Relaxed structures from a DFT study of F on O's site in amorphous Ga-Zn oxide (Ga:Zn = 1:5)

They can include metastable forms and reference structures, such as a clean host or a free molecule. Learned potentials proposed many of the starting structures, and made any amorphous part.

A periodic cell (FGa12O77Zn60, charge +1), relaxed in r2SCAN:
150
Lattice="12.2873 0 0 0 12.2873 0 0 0 12.2873" pbc="T T T"
Zn 10.148 3.29 0.024
Zn 11.43 5.684 0.013
Zn 6.625 10.425 -0.001
Zn 8.264 0.552 0.079
O 7.163 8.576 0.093
O 9.841 7.009 0.297
Zn 2.32 12.059 0.331
Zn 11.451 0.668 0.371
O 0.991 6.22 0.445
O 4.937 10.994 0.539
Zn 3.775 9.602 0.732
O 3.613 1.157 0.929
O 8.754 2.276 0.878
Zn 8.768 5.529 1.101
O 4.193 5.994 1.076
O 12.255 8.84 1.129
O 1.678 3.428 1.275
Zn 2.446 5.175 1.325
Zn 9.219 10.251 1.358
O 7.7 11.505 1.425
O 10.642 11.512 1.389
O 10.586 4.677 1.528
Zn 1.383 7.6 1.727
Zn 5.59 4.678 1.759
Zn 10.697 7.847 1.826
O 7.169 5.992 1.989
Zn 7.203 7.985 1.967
O 2.954 8.578 2.007
Zn 4.661 12.174 2.006
O 11.759 1.572 2.146
Zn 12.149 10.501 2.094
O 1.624 11.397 2.064
Zn 12.146 3.472 2.17
Zn 2.919 2.345 2.301
O 9.025 8.726 2.555
Zn 4.254 7.194 2.678
O 5.576 8.622 2.72
Zn 8.565 2.626 2.825
O 4.324 3.527 2.994
Zn 10.417 0.284 3.07
O 5.9 0.877 3.109
O 2.349 6.193 3.143
Zn 0.809 0.514 3.186
Zn 2.397 9.997 3.23
Ga 7.385 12.046 3.221
O 6.97 3.603 3.405
O 11.133 7.003 3.566
O 8.746 0.851 3.672
Zn 10.483 5.141 3.652
O 3.981 11.098 3.651
O 0.189 4.406 3.849
O 11.791 11.41 3.838
Ga 5.603 2.503 3.92
O 2.23 1.565 3.978
O 9.953 3.348 3.979
Zn 7.029 5.512 3.953
Ga 5.306 9.843 4.034
Zn 3.528 4.947 4.148
Zn 0.675 6.31 4.132
O 5.125 6.069 4.308
Zn 9.454 7.949 4.295
O 6.975 10.629 4.324
O 1.427 8.982 4.532
O 8.617 6.228 4.748
Zn 1.154 3.051 4.816
Zn 3.06 0.078 4.992
Zn 0.322 10.341 5.25
Ga 10.353 2.513 5.504
O 5.051 2.167 5.675
O 2.65 4.089 5.66
O 5.232 8.945 5.655
Zn 4.979 7.007 6.001
Zn 7.26 9.652 5.994
O 1.211 12.066 5.984
O 12.116 2.343 6.079
O 0.687 6.531 6.093
O 9.017 8.715 6.14
O 10.098 0.716 6.175
Zn 2.009 8.165 6.175
F 7.223 0.184 6.419
O 4.073 11.528 6.506
O 8.836 2.966 6.582
Zn 8.237 6.695 6.59
Ga 3.779 3.038 6.707
Ga 11.814 0.208 6.754
O 11.464 10.622 6.79
Zn 5.321 0.622 6.899
Zn 11.338 6.524 6.88
Zn 1.985 5.365 7.045
Ga 8.585 1.189 7.108
O 3.263 6.886 7.053
O 6.454 6.668 7.276
Zn 4.66 9.837 7.34
Ga 10.148 9.538 7.388
O 1.951 9.513 7.548
Zn 2.304 11.435 7.454
O 2.717 1.804 7.562
O 9.747 5.809 7.595
Zn 0.86 2.428 7.801
O 6.687 9.589 7.845
O 4.313 4.15 8.046
Ga 9.114 4.076 8.054
O 11.19 8.14 8.074
Zn 5.907 5.077 8.359
O 12.045 0.867 8.533
O 1.224 4.227 8.499
Zn 0.467 9.169 8.705
O 5.374 0.886 8.791
O 9.49 10.477 8.834
O 8.395 1.087 8.893
O 10.496 3.278 8.917
O 7.569 4.301 8.927
Zn 6.184 7.897 8.898
Zn 3.227 7.377 8.976
O 4.412 8.933 9.08
Zn 7.62 10.409 9.181
Zn 3.509 1.188 9.297
O 2.555 11.768 9.343
Zn 10.314 6.935 9.377
Zn 3.005 4.118 9.51
Zn 10.316 1.505 9.563
Zn 11.937 4.255 9.718
Ga 6.815 0.761 9.866
O 8.555 7.444 9.909
Zn 3.071 9.977 10.008
Zn 0.75 12.17 9.952
O 5.907 6.324 10.061
O 1.605 8.314 10.092
O 12.064 10.439 10.21
Zn 7.737 5.657 10.338
O 3.083 5.891 10.295
O 11.71 6.085 10.35
Ga 10.279 10.877 10.483
O 3.065 2.551 10.667
O 7.288 11.416 10.698
Zn 1.324 6.551 10.838
O 10.084 0.362 11.118
O 6.563 1.562 11.483
O 11.868 3.412 11.497
Zn 4.729 5.769 11.494
Ga 8.751 8.156 11.592
Zn 0.691 9.368 11.644
O 0.845 0.705 11.703
O 8.649 4.59 11.656
O 9.633 9.747 11.743
Zn 1.378 2.598 11.804
O 2.409 10.284 11.795
Zn 4.616 2.249 11.939
Zn 7.309 3.271 11.962
O 5.51 3.965 12.214

A periodic cell (FGa12O77Zn60, charge +1), relaxed in HSE06:
150
Lattice="12.2873 0 0 0 12.2873 0 0 0 12.2873" pbc="T T T"
Zn 10.14 3.318 0.009
Zn 11.411 5.783 0.037
Zn 8.264 0.579 0.089
O 7.166 8.598 0.099
Zn 11.47 0.676 0.344
O 9.829 7.042 0.332
Zn 2.356 12.023 0.335
O 0.991 6.235 0.447
O 4.941 10.978 0.577
Zn 3.795 9.569 0.732
O 3.63 1.149 0.93
O 8.745 2.303 0.886
Zn 8.76 5.541 1.087
O 4.195 5.996 1.081
O 12.264 8.836 1.144
O 1.707 3.426 1.228
Zn 2.442 5.186 1.323
Zn 9.215 10.272 1.354
O 7.705 11.526 1.429
O 10.655 11.515 1.368
O 10.612 4.681 1.49
Zn 1.393 7.603 1.748
Zn 5.585 4.681 1.764
Zn 10.694 7.885 1.863
O 7.173 5.997 1.996
Zn 7.207 7.996 1.967
O 2.969 8.572 2.025
Zn 4.663 12.172 2.027
O 11.773 1.572 2.123
Zn 12.187 3.462 2.106
Zn 12.158 10.517 2.081
O 1.643 11.379 2.067
Zn 2.928 2.346 2.286
O 9.03 8.754 2.571
Zn 4.267 7.194 2.685
O 5.587 8.625 2.738
Zn 8.552 2.627 2.842
Zn 10.427 0.298 3.036
O 4.317 3.527 2.999
O 5.905 0.881 3.125
O 2.322 6.191 3.135
Zn 0.815 0.507 3.162
Zn 2.415 9.987 3.242
Ga 7.389 12.055 3.228
O 6.954 3.609 3.407
Zn 10.543 5.101 3.589
O 11.115 6.976 3.576
O 8.758 0.847 3.663
O 3.988 11.095 3.672
O 0.209 4.373 3.803
O 11.791 11.423 3.823
Ga 5.595 2.508 3.922
O 2.229 1.558 3.961
O 9.941 3.357 3.993
Zn 7.009 5.517 3.957
Ga 5.319 9.848 4.041
Zn 3.512 4.95 4.141
Zn 0.664 6.274 4.147
O 5.097 6.076 4.312
Zn 9.425 7.93 4.299
O 6.977 10.643 4.329
O 1.419 8.998 4.545
Zn 1.155 3.034 4.81
O 8.543 6.272 4.785
Zn 3.055 0.082 5
Zn 0.304 10.362 5.236
Ga 10.354 2.524 5.511
O 5.045 2.179 5.673
O 2.64 4.088 5.656
O 5.245 8.951 5.658
Zn 4.964 7.016 6.007
Zn 7.265 9.654 5.999
O 1.2 12.075 5.989
O 12.111 2.362 6.077
O 0.667 6.513 6.094
O 10.103 0.734 6.184
Zn 1.978 8.164 6.184
O 9.021 8.728 6.156
F 7.23 0.206 6.419
O 4.071 11.537 6.519
O 8.835 2.971 6.58
Zn 8.215 6.715 6.623
Ga 3.774 3.048 6.7
Ga 11.806 0.205 6.761
O 11.448 10.629 6.78
Zn 5.323 0.633 6.893
Zn 11.316 6.544 6.875
Zn 1.971 5.356 7.044
Ga 8.59 1.202 7.109
O 3.239 6.884 7.053
O 6.425 6.674 7.292
Zn 4.683 9.849 7.339
Ga 10.152 9.541 7.396
Zn 2.296 11.412 7.442
O 2.72 1.815 7.551
O 9.736 5.816 7.603
O 1.924 9.504 7.563
Zn 0.861 2.428 7.789
O 6.688 9.597 7.855
Ga 9.109 4.081 8.046
O 4.311 4.153 8.034
O 11.183 8.139 8.082
Zn 5.902 5.078 8.37
O 12.051 0.862 8.53
O 1.217 4.221 8.511
Zn 0.454 9.16 8.73
O 5.388 0.896 8.784
O 9.509 10.473 8.846
O 8.402 1.084 8.887
O 10.489 3.282 8.892
O 7.57 4.307 8.919
Zn 6.152 7.897 8.899
Zn 3.208 7.374 8.974
O 4.399 8.926 9.069
Zn 7.644 10.421 9.172
Zn 3.517 1.175 9.271
O 2.554 11.762 9.331
Zn 10.323 6.918 9.379
Zn 3.005 4.104 9.497
Zn 10.333 1.515 9.565
Zn 11.928 4.215 9.746
Ga 6.825 0.77 9.858
O 8.579 7.438 9.938
Zn 0.753 12.158 9.948
Zn 3.062 9.975 9.99
O 5.907 6.326 10.072
O 1.59 8.288 10.098
O 12.064 10.432 10.227
Zn 7.737 5.663 10.324
O 3.085 5.875 10.293
O 11.7 6.045 10.374
Ga 10.285 10.881 10.494
O 3.086 2.533 10.651
O 7.266 11.421 10.68
Zn 1.329 6.522 10.837
O 10.086 0.362 11.112
O 11.844 3.229 11.442
O 6.58 1.57 11.469
Zn 4.726 5.758 11.497
Ga 8.747 8.172 11.603
O 0.882 0.65 11.708
O 8.645 4.604 11.654
Zn 0.708 9.362 11.652
O 9.624 9.757 11.743
Zn 1.401 2.545 11.783
O 2.44 10.245 11.792
Zn 4.628 2.242 11.931
Zn 7.308 3.278 11.979
O 5.511 3.961 12.227
Zn 6.627 10.455 12.283

A periodic cell (FGa12O77Zn60, charge -1), relaxed in r2SCAN:
150
Lattice="12.2873 0 0 0 12.2873 0 0 0 12.2873" pbc="T T T"
Zn 11.452 5.654 0.021
Zn 8.273 0.553 0.11
O 7.161 8.554 0.111
O 9.837 6.983 0.32
Zn 2.232 12.084 0.341
Zn 11.409 0.66 0.444
O 1.003 6.28 0.419
O 4.943 10.935 0.466
Zn 3.691 9.623 0.637
O 3.598 1.144 0.892
O 8.768 2.274 0.897
O 4.173 6.043 1.025
Zn 8.764 5.512 1.122
O 12.251 8.885 1.094
O 1.699 3.443 1.238
Zn 2.422 5.207 1.316
Zn 9.177 10.257 1.436
O 7.635 11.482 1.412
O 10.569 4.651 1.524
O 10.587 11.535 1.475
Zn 5.56 4.734 1.69
Zn 1.387 7.663 1.692
Zn 10.697 7.875 1.798
Zn 4.678 12.134 1.899
O 7.142 5.969 1.985
Zn 7.191 7.977 1.983
O 2.956 8.643 2
Zn 12.145 3.419 2.131
Zn 12.118 10.511 2.124
O 1.582 11.431 2.084
O 11.8 1.523 2.239
Zn 2.899 2.338 2.274
O 9.006 8.708 2.596
Zn 4.225 7.21 2.675
Zn 8.618 2.594 2.861
O 4.337 3.555 2.904
O 5.601 8.551 2.852
O 5.85 0.875 3.056
O 2.402 6.234 3.134
Zn 10.431 0.283 3.199
Ga 7.315 12.022 3.207
Zn 2.387 10.061 3.251
Zn 0.827 0.456 3.397
O 7.018 3.56 3.445
O 11.163 7.001 3.507
Zn 10.539 5.109 3.613
O 4.009 11.138 3.589
O 8.694 0.786 3.677
O 0.262 4.458 3.715
Ga 5.597 2.525 3.85
O 11.769 11.325 3.899
O 2.267 1.598 3.987
O 10.01 3.315 3.987
Zn 7.035 5.47 3.956
Zn 3.534 4.928 4.136
Zn 0.706 6.361 4.123
Ga 5.2 9.79 4.116
O 5.147 6.007 4.33
Zn 9.5 7.862 4.295
O 6.844 10.645 4.38
O 1.425 9.039 4.544
O 8.656 6.136 4.713
Zn 1.12 3.116 4.804
Zn 3.578 0.36 4.876
Zn 0.403 10.409 5.385
O 4.848 2.046 5.508
Ga 10.325 2.656 5.635
O 4.532 8.893 5.59
O 2.653 4.108 5.657
Zn 4.933 6.99 5.989
Zn 7.518 9.825 5.965
O 0.981 12.266 6.022
O 0.654 6.539 6.053
Zn 2.301 8.325 6.109
O 9.058 8.539 6.133
O 10.096 0.87 6.192
O 12.07 2.845 6.169
O 4.241 11.736 6.503
O 8.774 3.026 6.612
Zn 8.248 6.636 6.564
Ga 3.729 2.978 6.684
Zn 5.831 0.624 6.815
F 8.777 11.056 6.822
Ga 11.627 0.128 6.882
Ga 8.236 1.091 6.87
Zn 11.313 6.513 6.863
Zn 1.892 5.382 7.016
O 11.506 10.549 6.987
O 3.218 6.859 7.093
O 6.43 6.633 7.213
Zn 4.57 9.938 7.289
Zn 2.367 11.774 7.299
Ga 10.055 9.528 7.42
O 2.029 9.748 7.438
O 2.629 1.802 7.567
O 9.73 5.777 7.627
O 6.577 9.54 7.655
Zn 0.777 2.444 7.779
O 4.322 4.061 8.026
O 11.209 8.121 8.036
Ga 9.059 4.04 8.107
Zn 5.881 5.058 8.324
O 1.201 4.25 8.527
Zn 0.461 9.295 8.516
O 11.938 0.915 8.582
O 5.39 0.942 8.748
O 8.39 1.007 8.79
Zn 6.096 7.907 8.792
O 7.503 4.285 8.977
Zn 3.203 7.407 8.98
Zn 7.586 10.427 8.953
O 10.368 3.306 9.128
O 4.373 8.979 9.056
O 9.445 10.073 9.085
Zn 3.562 1.216 9.259
Zn 10.316 6.973 9.348
O 2.495 11.862 9.284
Zn 10.167 1.439 9.497
Zn 2.981 4.138 9.469
Zn 11.901 4.269 9.714
Ga 6.841 0.749 9.812
Zn 2.975 10.059 9.874
O 5.856 6.354 10
O 8.557 7.39 9.953
O 1.555 8.371 9.968
Zn 0.708 12.218 9.951
O 12.028 10.494 10.2
Zn 7.693 5.666 10.339
O 3.04 5.911 10.284
O 11.692 6.109 10.357
O 7.196 11.331 10.545
O 3.05 2.571 10.643
Ga 10.232 10.828 10.564
Zn 1.275 6.612 10.779
O 10.003 0.326 11.164
Zn 4.695 5.792 11.444
O 6.595 1.514 11.473
O 11.884 3.518 11.557
Ga 8.758 8.146 11.606
Zn 0.643 9.393 11.571
O 0.771 0.75 11.718
O 8.596 4.59 11.677
O 2.351 10.335 11.724
Zn 1.368 2.629 11.766
Zn 4.598 2.245 11.899
Zn 7.289 3.244 11.928
O 9.665 9.71 11.88
O 5.486 3.964 12.164
Zn 6.63 10.398 12.164
Zn 10.116 3.303 12.261

A periodic cell (FGa12O77Zn60, charge -1), relaxed in HSE06:
150
Lattice="12.2873 0 0 0 12.2873 0 0 0 12.2873" pbc="T T T"
Zn 11.453 5.671 0.021
Zn 8.267 0.566 0.116
O 7.172 8.568 0.123
O 9.84 6.992 0.329
Zn 2.253 12.069 0.319
Zn 11.416 0.648 0.424
O 1.005 6.284 0.418
O 4.95 10.906 0.504
Zn 3.689 9.599 0.61
O 3.611 1.134 0.886
O 8.757 2.285 0.9
O 4.174 6.048 1.031
Zn 8.76 5.526 1.11
O 12.262 8.876 1.107
O 1.734 3.437 1.21
Zn 2.42 5.214 1.313
Zn 9.169 10.261 1.429
O 7.639 11.493 1.418
O 10.572 4.648 1.506
O 10.595 11.524 1.463
Zn 5.555 4.741 1.695
Zn 1.396 7.656 1.709
Zn 10.699 7.881 1.812
Zn 4.681 12.13 1.908
O 7.143 5.971 1.991
Zn 7.191 7.983 1.991
O 2.966 8.641 1.998
Zn 12.18 3.41 2.06
Zn 12.127 10.517 2.113
O 1.597 11.417 2.062
O 11.799 1.524 2.208
Zn 2.917 2.334 2.264
O 9.018 8.715 2.602
Zn 4.227 7.214 2.679
Zn 8.609 2.592 2.875
O 4.336 3.555 2.91
O 5.612 8.544 2.887
O 5.853 0.875 3.067
O 2.375 6.241 3.125
Zn 10.437 0.285 3.171
Zn 2.405 10.06 3.242
Ga 7.315 12.025 3.214
Zn 0.835 0.461 3.337
O 7.007 3.56 3.451
O 11.152 6.97 3.506
Zn 10.595 5.065 3.563
O 4.018 11.137 3.602
O 8.702 0.778 3.666
O 0.284 4.415 3.668
Ga 5.593 2.525 3.851
O 11.783 11.346 3.882
O 2.267 1.586 3.97
O 9.993 3.322 4.005
Zn 7.015 5.47 3.959
Zn 3.517 4.931 4.124
Zn 0.693 6.313 4.139
Ga 5.207 9.794 4.127
O 5.118 6.012 4.333
Zn 9.485 7.833 4.292
O 6.847 10.649 4.385
O 1.449 9.079 4.572
O 8.59 6.169 4.749
Zn 1.12 3.096 4.8
Zn 3.582 0.361 4.88
Zn 0.385 10.434 5.37
O 4.841 2.057 5.505
Ga 10.325 2.657 5.642
O 2.644 4.107 5.647
O 4.532 8.904 5.603
O 0.604 6.48 6.048
Zn 4.919 6.988 5.996
Zn 7.545 9.838 5.967
O 0.975 12.268 6.046
Zn 2.361 8.395 6.12
O 9.073 8.548 6.14
O 10.1 0.875 6.198
O 12.066 2.85 6.162
O 4.235 11.741 6.514
O 8.787 3.023 6.631
Zn 8.228 6.654 6.59
Ga 3.725 2.991 6.674
Zn 5.823 0.642 6.818
F 8.79 11.068 6.834
Ga 11.619 0.12 6.889
Ga 8.242 1.096 6.869
Zn 11.279 6.515 6.869
Zn 1.875 5.382 7.007
O 11.505 10.544 6.982
O 3.191 6.869 7.089
O 6.405 6.646 7.23
Zn 4.622 9.957 7.299
Zn 2.362 11.762 7.306
Ga 10.063 9.524 7.425
O 2.038 9.748 7.505
O 2.632 1.818 7.555
O 9.705 5.777 7.65
O 6.598 9.554 7.661
Zn 0.778 2.441 7.763
O 4.316 4.074 8.007
O 11.201 8.115 8.046
Ga 9.05 4.039 8.121
Zn 5.874 5.065 8.337
O 1.19 4.24 8.532
Zn 0.448 9.277 8.533
O 11.929 0.914 8.579
O 5.393 0.962 8.75
O 8.384 0.993 8.789
Zn 6.089 7.913 8.8
Zn 7.619 10.468 8.937
O 7.493 4.285 8.978
Zn 3.194 7.41 8.977
O 4.38 8.973 9.054
O 9.464 10.081 9.086
Zn 3.561 1.223 9.239
O 10.344 3.307 9.156
O 2.492 11.879 9.286
Zn 2.976 4.134 9.45
Zn 10.313 6.962 9.357
Zn 10.16 1.432 9.487
Zn 11.894 4.249 9.73
Ga 6.836 0.759 9.811
Zn 2.95 10.056 9.824
Zn 0.702 12.214 9.944
O 5.855 6.357 10.013
O 8.565 7.39 9.977
O 1.544 8.35 9.978
O 12.031 10.489 10.213
Zn 7.688 5.67 10.332
O 3.043 5.902 10.278
O 11.691 6.091 10.361
O 7.172 11.338 10.533
O 3.064 2.571 10.633
Ga 10.24 10.825 10.571
Zn 1.278 6.589 10.777
O 10.005 0.32 11.16
Zn 4.688 5.785 11.446
O 6.598 1.52 11.467
O 11.885 3.486 11.569
Ga 8.76 8.149 11.619
Zn 0.659 9.387 11.575
O 0.785 0.735 11.712
O 8.582 4.597 11.679
O 2.371 10.32 11.698
Zn 1.382 2.61 11.752
Zn 4.601 2.246 11.892
O 9.664 9.71 11.877
Zn 7.281 3.246 11.953
Zn 10.095 3.325 12.247
O 5.483 3.964 12.178
Zn 6.628 10.411 12.158
